Computed properties of InAu3O6 (P-1)

InAu3O6 was modelled from ScAu3O6 (P-1; itself a constructed crystal) by replacing Sc by In.

How was it computed?
Structure relaxed by r2SCAN in the program VASP. Also run on that structure: the hybrid HSE06 (VASP). Relaxed separately: PBEsol (VASP).

Computing times, on virtual CPUs of a shared Intel Xeon server
Method | k-points | One run
r2SCAN (VASP) | 6×5×5 | 5.8 min on 2 CPUs
PBEsol (VASP) | 6×5×5 | 4 min on 1 CPU
mBJ (VASP) | 6×5×5 | 4.4 min on 2 CPUs
SCAN+rVV10 (VASP) | 6×5×5 | 3.6 min on 8 CPUs
DD-PBE0 (VASP) | 4×3×3 | 6.2 min on 16 CPUs
HSE06 (VASP) | 4×3×3 | 7.3 min on 16 CPUs
One run is the wall time to compute the 10-atom cell from scratch, at fixed geometry with those k-points, plus any analysis of its bands, orbitals and charges, which differs between methods. One run of DD-PBE0 (VASP) leaves out the run for its permittivity.

To within 0.02 Å, the relaxed crystal has the higher symmetry C2/m. In a test of crystals so near a higher symmetry, about one in twenty had stopped over 1 meV per atom short of its minimum. A review of the runs doubts the bulk modulus and band gap from PBEsol (VASP), as this method may have relaxed the cell to another structure than the given one.

Where are the atoms?
The crystal is triclinic (P-1). Its primitive cell in POSCAR format:
InAu3O6
1.0
4.2571 0.0284 -0.0181
0.066 5.8766 -0.0307
0.113 2.1251 5.4774
O In Au
6 1 3
Direct
0.1498 0.1208 0.6547
0.8502 0.8792 0.3453
0.1494 0.6546 0.1206
0.8506 0.3454 0.8794
0.3933 0.6478 0.6477
0.6067 0.3522 0.3523
0 0.5 0.5
0 0 0
0.5 0.5 0
0.5 0 0.5

What does the calculation predict?
Property | Method and value
Band gap (eV) | r2SCAN gives 1.19, HSE06 gives 2.48, PBEsol gives 1.05
Formation energy (eV/atom) | r2SCAN gives −0.627, PBEsol gives −0.570
Volume per atom (Å³) | r2SCAN gives 13.73, PBEsol gives 13.53
Mean static permittivity | PBEsol gives 12.7
Bulk modulus (GPa) | r2SCAN gives 117, PBEsol gives 110

In r2SCAN the gap is indirect; the valence edge is mainly O p and Au d; the conduction edge is mainly Au d and O p. In GPAW, PBEsol gives a formation energy of −0.440 eV/atom (while in VASP it gives −0.570 eV/atom). Local-orbital AM05 in the program SIESTA has no result, as it relaxes the crystal to another structure.

What is known of its stability?
At 0 K, PBEsol finds no imaginary vibration at the zone centre.